Relaxed structures: P6/mmm NbB2(10-11) on C2/c Cu6Sn5(001)

6 cells of NbB2(10-11) on 2 of Cu6Sn5(001), with [01-1-1] along [1-10]; the film is strained by +4.2% and −4.2% in the plane and −0.1% along its normal. The learned potential PET-MAD placed the film on the substrate, for up to three pairs of terminations. DFT then relaxed up to 6 Å on each side of the interface, with the rest of the substrate held and the rest of the film rigid, and the same atoms of each slab alone.

The interface (72 B, 36 Cu, 36 Nb and 30 Sn atoms), relaxed in r2SCAN+rVV10:
174
Lattice="6.56 0 0 -1.4232 12.0727 0 0 0 40.32" pbc="T T F"
Sn 1.587 3.799 7.143
Sn 4.156 9.835 7.143
Sn 4.803 4.57 7.512
Sn 0.812 10.607 7.512
Cu 1.847 1.244 7.602
Cu 4.415 7.28 7.602
Cu 2.464 5.966 8.402
Cu 5.032 12.002 8.402
Sn 4.262 1.528 8.523
Sn 0.27 7.565 8.523
Cu 0.397 4.874 9.334
Cu 2.966 10.91 9.334
Sn 0.672 2.216 9.746
Sn 3.241 8.252 9.746
Cu 2.182 0.039 9.789
Cu 4.751 6.075 9.789
Cu 4.99 3.558 10.189
Cu 0.998 9.594 10.189
Sn 2.64 4.69 10.76
Sn 5.208 10.727 10.76
Cu 3.126 2.066 11.067
Cu -0.866 8.103 11.067
Sn -0.385 5.513 11.881
Sn 2.183 11.55 11.881
Cu 1.225 0.81 12.131
Cu 3.793 6.846 12.131
Sn 5.414 2.176 12.419
Sn 1.422 8.213 12.419
Cu 1.909 5.568 13.188
Cu 4.477 11.604 13.188
Sn 2.382 2.922 13.515
Sn 4.95 8.958 13.515
Cu 0.005 4.127 14.105
Cu 2.574 10.164 14.105
Cu 0.27 1.588 14.56
Sn 4.279 5.446 14.56
Cu 2.839 7.624 14.56
Sn 0.288 11.482 14.56
Cu 4.597 2.826 15.015
Cu 0.606 8.862 15.015
Sn 0.762 6.229 15.534
Sn 4.736 0.189 15.604
Cu 5.112 7.777 15.906
Cu 2.527 1.662 16.016
Sn 2.872 9.15 16.637
Sn 0.166 3.032 16.742
Cu 0.541 0.368 16.882
Cu 3.256 6.401 16.858
Sn -0.454 9.846 17.407
Sn 3.639 3.69 17.544
Cu 1.365 5.1 17.773
Cu 3.704 11.287 18.013
Sn 5.652 6.51 18.134
Sn 2.723 0.472 18.496
Cu 1.809 9.825 18.896
Sn 2.28 7.14 19.298
Cu 5.084 4.429 19.703
Sn 5.632 1.057 19.85
Sn 0.935 3.818 19.946
Cu 0.038 8.407 19.917
Sn 4.217 9.639 20.056
Cu 3.458 2.663 20.204
Cu 4.752 6.907 20.443
Cu 0.129 10.821 20.353
Cu 1.583 1.166 20.772
Cu 3.114 5.117 20.83
B 4.124 3.556 22.102
B -0.717 7.619 22.066
B 0.962 11.603 22.136
B -0.039 1.542 22.225
B 1.641 5.552 22.24
B 3.377 9.574 22.233
Nb 5.724 5.255 22.548
Nb 4.023 1.246 22.574
Nb 1.604 3.248 22.627
Nb 3.257 7.279 22.616
Nb 0.867 9.286 22.577
Nb 4.996 11.289 22.559
B 0.837 6.975 22.697
B 2.543 11.009 22.694
B 5.701 2.954 22.752
B 4.98 8.964 22.832
B 1.552 0.922 22.852
B 3.258 4.94 22.881
B -0.107 3.763 24.229
B 4.047 5.786 24.232
B 1.592 7.785 24.238
B -0.804 9.803 24.23
B 3.32 11.81 24.223
B 2.337 1.749 24.252
Nb -0.146 1.437 24.627
Nb 3.994 3.454 24.609
Nb 1.56 5.467 24.635
Nb -0.857 7.481 24.595
Nb 3.269 9.493 24.621
Nb 0.856 11.505 24.597
B 3.942 1.139 24.934
B 5.652 5.165 24.927
B 0.797 9.188 24.936
B 4.932 11.199 24.928
B 1.506 3.148 24.961
B 3.214 7.174 24.953
B 4.711 1.96 26.332
B 2.289 3.974 26.335
B -0.142 5.987 26.331
B 4.003 8.002 26.326
B 1.576 10.011 26.331
B -0.846 12.022 26.328
Nb 2.232 1.655 26.701
Nb -0.201 3.667 26.696
Nb 3.941 5.682 26.702
Nb 1.509 7.694 26.701
Nb -0.905 9.706 26.692
Nb 3.226 11.716 26.692
B 6.323 1.355 27.038
B 3.899 3.368 27.038
B 1.476 5.38 27.038
B 5.612 7.392 27.038
B 3.188 9.404 27.038
B 0.764 11.416 27.038
B 2.953 0.148 28.42
B 0.529 2.16 28.42
B 4.665 4.172 28.42
B 2.241 6.184 28.42
B -0.183 8.196 28.42
B 3.953 10.208 28.42
Nb 4.613 1.845 28.769
Nb 2.189 3.857 28.769
Nb -0.235 5.87 28.769
Nb 3.902 7.882 28.769
Nb 1.478 9.894 28.769
Nb -0.946 11.906 28.769
B 2.133 1.537 29.123
B -0.291 3.549 29.123
B 3.845 5.561 29.123
B 1.421 7.574 29.123
B -1.003 9.586 29.123
B 3.133 11.598 29.123
B 5.34 0.335 30.509
B 2.917 2.347 30.509
B 0.493 4.359 30.509
B 4.629 6.371 30.509
B 2.205 8.383 30.509
B -0.219 10.395 30.509
Nb 2.865 0.024 30.837
Nb 0.442 2.036 30.837
Nb 4.578 4.048 30.837
Nb 2.154 6.061 30.837
Nb -0.27 8.073 30.837
Nb 3.866 10.085 30.837
B 4.532 1.74 31.207
B 2.108 3.752 31.207
B -0.316 5.764 31.207
B 3.82 7.777 31.207
B 1.397 9.789 31.207
B -1.027 11.801 31.207
Nb 5.254 0.21 32.836
B 1.147 0.518 32.824
Nb 2.83 2.222 32.836
B 5.283 2.53 32.824
Nb 0.407 4.234 32.836
B 2.86 4.542 32.824
Nb 4.543 6.246 32.836
B 0.436 6.554 32.824
Nb 2.119 8.258 32.836
B 4.572 8.567 32.824
Nb -0.305 10.27 32.836
B 2.148 10.579 32.824
B 0.353 1.967 33.23
B 4.489 3.979 33.23
B 2.065 5.992 33.23
B -0.359 8.004 33.23
B 3.777 10.016 33.23
B 1.353 12.028 33.23

The strained slab of P6/mmm NbB2(10-11) alone (72 B and 36 Nb atoms), relaxed in r2SCAN+rVV10:
108
Lattice="6.56 0 0 -1.4232 12.0727 0 0 0 25.6" pbc="T T F"
B -0.06 1.463 7.283
B 4.076 3.474 7.283
B 1.652 5.487 7.283
B -0.772 7.499 7.283
B 3.365 9.511 7.283
B 0.94 11.523 7.283
B 1.549 0.887 7.634
B 5.685 2.899 7.634
B 3.261 4.911 7.634
B 0.837 6.924 7.634
B 4.974 8.935 7.634
B 2.55 10.947 7.634
Nb 3.986 1.192 7.69
Nb 1.562 3.204 7.69
Nb 5.698 5.216 7.69
Nb 3.274 7.229 7.69
Nb 0.851 9.241 7.69
Nb 4.987 11.253 7.69
B 2.306 1.696 9.309
B -0.118 3.708 9.309
B 4.018 5.721 9.309
B 1.595 7.733 9.309
B -0.829 9.745 9.309
B 3.307 11.757 9.309
Nb 6.393 1.395 9.693
Nb 3.969 3.407 9.693
Nb 1.545 5.419 9.693
Nb 5.681 7.432 9.693
Nb 3.257 9.444 9.693
Nb 0.834 11.456 9.693
B 3.924 1.092 10.007
B 1.5 3.104 10.006
B 5.636 5.116 10.006
B 3.212 7.128 10.007
B 0.788 9.14 10.006
B 4.925 11.152 10.006
B 4.705 1.921 11.398
B 2.281 3.933 11.398
B -0.143 5.946 11.398
B 3.993 7.958 11.398
B 1.569 9.97 11.398
B -0.855 11.982 11.398
Nb 2.229 1.615 11.766
Nb -0.194 3.627 11.766
Nb 3.942 5.639 11.766
Nb 1.518 7.651 11.766
Nb -0.906 9.663 11.766
Nb 3.23 11.675 11.766
B 6.318 1.312 12.109
B 3.894 3.324 12.109
B 1.47 5.336 12.109
B 5.606 7.348 12.109
B 3.182 9.36 12.109
B 0.758 11.372 12.109
B 2.947 0.104 13.491
B 0.523 2.116 13.491
B 4.659 4.129 13.491
B 2.235 6.141 13.491
B -0.188 8.153 13.491
B 3.948 10.165 13.491
Nb 4.607 1.802 13.84
Nb 2.184 3.814 13.84
Nb -0.24 5.826 13.84
Nb 3.896 7.838 13.84
Nb 1.472 9.85 13.84
Nb -0.952 11.862 13.84
B 2.127 1.494 14.194
B -0.297 3.506 14.194
B 3.839 5.518 14.194
B 1.416 7.53 14.194
B -1.008 9.542 14.194
B 3.128 11.554 14.194
B 5.335 0.291 15.581
B 2.911 2.303 15.581
B 0.487 4.315 15.581
B 4.623 6.327 15.581
B 2.199 8.339 15.581
B -0.224 10.352 15.581
Nb 0.436 1.993 15.908
Nb 4.572 4.005 15.908
Nb 2.148 6.017 15.908
Nb -0.276 8.029 15.908
Nb 3.861 10.041 15.908
Nb 1.437 12.053 15.908
B 4.526 1.697 16.279
B 2.103 3.709 16.279
B -0.321 5.721 16.279
B 3.815 7.733 16.279
B 1.391 9.745 16.279
B -1.033 11.757 16.279
Nb 5.249 0.166 17.907
B 1.142 0.475 17.895
Nb 2.825 2.178 17.907
B 5.278 2.487 17.895
Nb 0.401 4.191 17.907
B 2.854 4.499 17.895
Nb 4.537 6.203 17.907
B 0.43 6.511 17.895
Nb 2.113 8.215 17.907
B 4.566 8.523 17.895
Nb -0.311 10.227 17.907
B 2.142 10.535 17.895
B 0.347 1.924 18.302
B 4.483 3.936 18.302
B 2.059 5.948 18.302
B -0.364 7.96 18.302
B 3.772 9.972 18.302
B 1.348 11.984 18.302

The interface (72 B, 36 Cu, 36 Nb and 30 Sn atoms), relaxed in r2SCAN+rVV10:
174
Lattice="6.56 0 0 -1.4232 12.0727 0 0 0 40.32" pbc="T T F"
Sn 4.397 1.266 7.069
Sn 0.406 7.302 7.069
Cu 0.328 4.803 7.695
Cu 2.897 10.84 7.695
Sn 0.758 2.23 7.914
Sn 3.326 8.266 7.914
Cu 2.195 0.068 8.02
Cu 4.763 6.104 8.02
Cu 4.937 3.542 8.38
Cu 0.946 9.578 8.38
Sn 2.634 4.811 8.799
Sn 5.202 10.848 8.799
Cu 3.103 2.123 9.344
Cu -0.889 8.159 9.344
Sn -0.434 5.542 10.152
Sn 2.135 11.579 10.152
Cu 1.204 0.843 10.372
Cu 3.773 6.88 10.372
Sn 5.445 2.159 10.585
Sn 1.453 8.196 10.585
Cu 1.907 5.558 11.371
Cu 4.475 11.595 11.371
Sn 2.377 2.969 11.72
Sn 4.946 9.005 11.72
Cu 0.005 4.127 12.31
Cu 2.574 10.164 12.31
Cu 0.27 1.588 12.766
Sn 4.279 5.446 12.766
Cu 2.839 7.624 12.766
Sn 0.288 11.482 12.766
Cu 4.597 2.826 13.221
Cu 0.606 8.862 13.221
Sn 4.776 0.167 13.811
Sn 0.785 6.204 13.811
Cu 2.527 1.638 14.138
Cu 5.095 7.674 14.138
Sn 0.283 3.122 14.907
Sn 2.852 9.158 14.907
Cu 0.612 0.405 15.194
Cu 3.181 6.441 15.194
Sn 3.462 3.774 15.418
Sn -0.457 9.709 15.51
Cu 1.202 5.283 16.25
Cu 3.876 11.167 16.272
Sn 3.047 0.514 16.443
Sn 5.505 6.71 16.625
Cu 5.682 4.064 17.073
Cu 1.759 10.017 17.177
Sn 6.11 1.362 17.598
Cu 3.42 5.264 17.601
Cu -0.454 11.224 17.599
Cu 3.787 2.697 17.819
Sn 2.071 7.459 17.815
Cu -0.232 8.776 18.173
Sn 1.364 3.764 18.485
Cu 1.97 1.203 18.719
Sn 3.966 9.866 18.754
Cu 4.307 7.181 19.18
Sn 4.761 4.551 19.801
Sn 0.834 10.892 19.993
Sn 4.152 1.452 20.051
Sn 0.097 7.142 20.194
Cu 0.3 0.997 20.435
Cu 2.252 5.434 20.36
Cu 0.508 3.512 20.87
Cu 3.714 11.245 20.884
B 1.216 1.917 22.198
B 5.359 3.958 22.246
B 2.965 5.975 22.249
B 0.535 7.981 22.31
B 4.619 9.943 22.293
B 2.191 11.963 22.316
Nb 2.869 3.653 22.623
Nb 5.258 1.617 22.661
Nb 0.448 5.66 22.695
Nb 4.559 7.667 22.668
Nb 2.097 9.683 22.677
Nb -0.305 11.671 22.677
B 2.79 1.325 22.8
B 4.546 5.362 22.834
B 2.142 7.382 22.8
B -0.335 9.378 22.795
B 0.376 3.322 22.91
B 3.793 11.359 22.948
B 6.004 0.138 24.33
B 3.574 2.144 24.294
B 1.177 4.153 24.309
B 5.292 6.171 24.314
B 2.867 8.179 24.315
B 0.438 10.184 24.325
Nb 1.112 1.835 24.676
Nb 5.257 3.848 24.692
Nb 2.828 5.861 24.688
Nb 0.392 7.871 24.697
Nb 4.518 9.883 24.704
Nb 2.107 11.892 24.709
B 5.18 1.533 25.025
B 2.776 3.547 24.994
B 0.354 5.554 25.026
B 4.482 7.568 25.019
B 2.049 9.575 25.022
B -0.368 11.588 25.024
B 1.832 0.345 26.413
B 5.969 2.356 26.408
B 3.547 4.368 26.403
B 1.126 6.381 26.408
B 5.261 8.389 26.413
B 2.834 10.404 26.413
Nb 5.911 0.04 26.783
Nb 3.481 2.05 26.773
Nb 1.061 4.062 26.774
Nb 5.198 6.073 26.779
Nb 2.771 8.086 26.78
Nb 0.352 10.099 26.778
B 1.022 1.748 27.118
B 5.158 3.76 27.118
B 2.734 5.772 27.118
B 0.311 7.784 27.118
B 4.447 9.796 27.118
B 2.023 11.808 27.118
B 4.212 0.54 28.5
B 1.788 2.553 28.5
B 5.924 4.565 28.5
B 3.5 6.577 28.5
B 1.076 8.589 28.5
B 5.212 10.601 28.5
Nb 1.736 0.226 28.849
Nb 5.872 2.238 28.849
Nb 3.448 4.25 28.849
Nb 1.024 6.262 28.849
Nb 5.16 8.274 28.849
Nb 2.737 10.286 28.849
B 3.392 1.93 29.203
B 0.968 3.942 29.203
B 5.104 5.954 29.203
B 2.68 7.966 29.203
B 0.256 9.978 29.203
B 4.392 11.99 29.203
B 0.04 0.727 30.59
B 4.176 2.739 30.59
B 1.752 4.751 30.59
B -0.672 6.763 30.59
B 3.464 8.775 30.59
B 1.04 10.788 30.59
Nb 4.125 0.417 30.917
Nb 1.701 2.429 30.917
Nb 5.837 4.441 30.917
Nb 3.413 6.453 30.917
Nb 0.989 8.465 30.917
Nb 5.125 10.477 30.917
B 1.655 0.121 31.287
B 5.791 2.133 31.287
B 3.367 4.145 31.287
B 0.943 6.157 31.287
B 5.079 8.169 31.287
B 2.655 10.181 31.287
Nb -0.047 0.602 32.916
B 2.406 0.911 32.904
Nb 4.089 2.615 32.916
B -0.018 2.923 32.904
Nb 1.665 4.627 32.916
B 4.119 4.935 32.904
Nb -0.758 6.639 32.916
B 1.695 6.947 32.904
Nb 3.378 8.651 32.916
B -0.729 8.959 32.904
Nb 0.954 10.663 32.916
B 3.407 10.971 32.904
B 4.035 0.348 33.311
B 1.612 2.36 33.311
B 5.748 4.372 33.311
B 3.324 6.384 33.311
B 0.9 8.396 33.311
B 5.036 10.408 33.311

The interface (72 B, 36 Cu, 36 Nb and 30 Sn atoms), relaxed in r2SCAN+rVV10:
174
Lattice="6.56 0 0 -1.4232 12.0727 0 0 0 40.32" pbc="T T F"
Cu 6.415 0.147 7.225
Sn 4.17 1.441 7.167
Cu 2.423 6.183 7.225
Sn 0.178 7.477 7.167
Cu 0.403 4.924 7.931
Cu 2.971 10.961 7.931
Sn 0.806 2.334 8.191
Sn 3.375 8.371 8.191
Cu 2.165 0.054 8.253
Cu 4.733 6.09 8.253
Cu 5.015 3.541 8.64
Cu 1.023 9.578 8.64
Sn 2.697 4.676 9.271
Sn 5.266 10.712 9.271
Cu 3.143 2.069 9.626
Cu -0.849 8.105 9.626
Sn -0.437 5.519 10.397
Sn 2.131 11.555 10.397
Cu 1.203 0.836 10.646
Cu 3.772 6.873 10.646
Sn 5.463 2.166 10.878
Sn 1.472 8.202 10.878
Cu 1.897 5.558 11.686
Cu 4.466 11.594 11.686
Sn 2.382 2.922 12.015
Sn 4.95 8.958 12.015
Cu 0.005 4.127 12.605
Cu 2.574 10.164 12.605
Cu 0.27 1.588 13.06
Sn 4.279 5.446 13.06
Cu 2.839 7.624 13.06
Sn 0.288 11.482 13.06
Cu 4.597 2.826 13.515
Cu 0.606 8.862 13.515
Sn 4.776 0.167 14.105
Sn 0.785 6.204 14.105
Cu 2.527 1.638 14.432
Cu 5.095 7.674 14.432
Sn 0.283 3.122 15.201
Sn 2.852 9.158 15.201
Cu 0.593 0.395 15.508
Cu 3.172 6.448 15.469
Sn 3.464 3.774 15.697
Sn -0.505 9.761 15.774
Cu 1.258 5.221 16.536
Cu 3.812 11.215 16.558
Sn 5.56 6.65 16.839
Sn 2.927 0.58 16.868
Cu 5.795 4.024 17.397
Cu 1.73 10.093 17.446
Cu 3.488 5.231 17.885
Sn 2.192 7.478 17.88
Sn 6.153 1.371 17.977
Cu 3.853 2.697 18.036
Cu -0.618 11.21 18.004
Cu -0.258 8.758 18.284
Sn 1.445 3.784 18.943
Sn 3.881 9.815 19.179
Cu 4.45 7.239 19.416
Sn 5.096 4.578 19.924
Sn 0.972 10.551 20.02
Sn 0.358 7.211 20.216
Cu 1.134 1.467 20.258
Sn 3.796 1.606 20.327
Cu 2.673 5.68 20.327
Cu 4.607 11.789 20.711
B 1.857 2.235 22.122
B 3.583 6.269 22.134
B 4.295 0.204 22.213
B 5.997 4.259 22.179
B 1.163 8.279 22.199
B 5.268 10.254 22.19
Nb 2.77 9.984 22.54
Nb 0.359 11.978 22.527
Nb 5.921 1.932 22.586
Nb 3.492 3.938 22.555
Nb 1.065 5.95 22.625
Nb 5.163 7.965 22.594
B 1.032 3.65 22.651
B 2.754 7.676 22.705
B 3.447 1.622 22.843
B 5.168 5.658 22.781
B 0.297 9.664 22.756
B 4.458 11.673 22.808
B 0.1 0.441 24.212
B 4.223 2.448 24.236
B 1.801 4.442 24.213
B -0.646 6.474 24.234
B 3.488 8.484 24.213
B 1.087 10.491 24.21
Nb 4.18 0.123 24.608
Nb 1.759 2.14 24.592
Nb 5.881 4.153 24.61
Nb 3.451 6.165 24.606
Nb 1.027 8.172 24.604
Nb 5.165 10.186 24.606
B 5.835 1.837 24.92
B 3.407 3.849 24.921
B 0.983 5.851 24.946
B 5.109 7.871 24.933
B 2.686 9.881 24.92
B 0.276 11.891 24.916
B 2.473 0.648 26.31
B 0.048 2.656 26.316
B 4.183 4.67 26.313
B 1.758 6.682 26.32
B -0.665 8.695 26.318
B 3.469 10.704 26.317
Nb -0.02 0.343 26.682
Nb 4.127 2.352 26.685
Nb 1.696 4.359 26.683
Nb -0.721 6.378 26.688
Nb 3.407 8.39 26.683
Nb 0.992 10.403 26.681
B 4.083 0.039 27.026
B 1.659 2.051 27.026
B 5.795 4.063 27.026
B 3.371 6.075 27.026
B 0.947 8.087 27.026
B 5.083 10.099 27.026
B 4.848 0.844 28.408
B 2.425 2.856 28.408
B 0.001 4.868 28.408
B 4.137 6.88 28.408
B 1.713 8.892 28.408
B -0.711 10.904 28.408
Nb 2.373 0.529 28.757
Nb -0.051 2.541 28.757
Nb 4.085 4.553 28.757
Nb 1.661 6.565 28.757
Nb -0.763 8.577 28.757
Nb 3.373 10.589 28.757
B 6.452 0.221 29.111
B 4.028 2.233 29.111
B 1.605 4.245 29.111
B 5.741 6.257 29.111
B 3.317 8.269 29.111
B 0.893 10.281 29.111
B 0.676 1.03 30.497
B 4.812 3.042 30.497
B 2.389 5.054 30.497
B -0.035 7.066 30.497
B 4.101 9.079 30.497
B 1.677 11.091 30.497
Nb 4.761 0.72 30.825
Nb 2.337 2.732 30.825
Nb -0.086 4.744 30.825
Nb 4.05 6.756 30.825
Nb 1.626 8.768 30.825
Nb -0.798 10.78 30.825
B 2.292 0.424 31.195
B -0.132 2.436 31.195
B 4.004 4.448 31.195
B 1.58 6.46 31.195
B -0.844 8.472 31.195
B 3.292 10.484 31.195
Nb 0.59 0.905 32.824
B 3.043 1.214 32.812
Nb 4.726 2.918 32.824
B 0.619 3.226 32.812
Nb 2.302 4.93 32.824
B 4.755 5.238 32.812
Nb -0.122 6.942 32.824
B 2.331 7.25 32.812
Nb 4.015 8.954 32.824
B -0.093 9.262 32.812
Nb 1.591 10.966 32.824
B 4.044 11.274 32.812
B 4.672 0.651 33.218
B 2.248 2.663 33.218
B -0.175 4.675 33.218
B 3.961 6.687 33.218
B 1.537 8.699 33.218
B -0.887 10.711 33.218
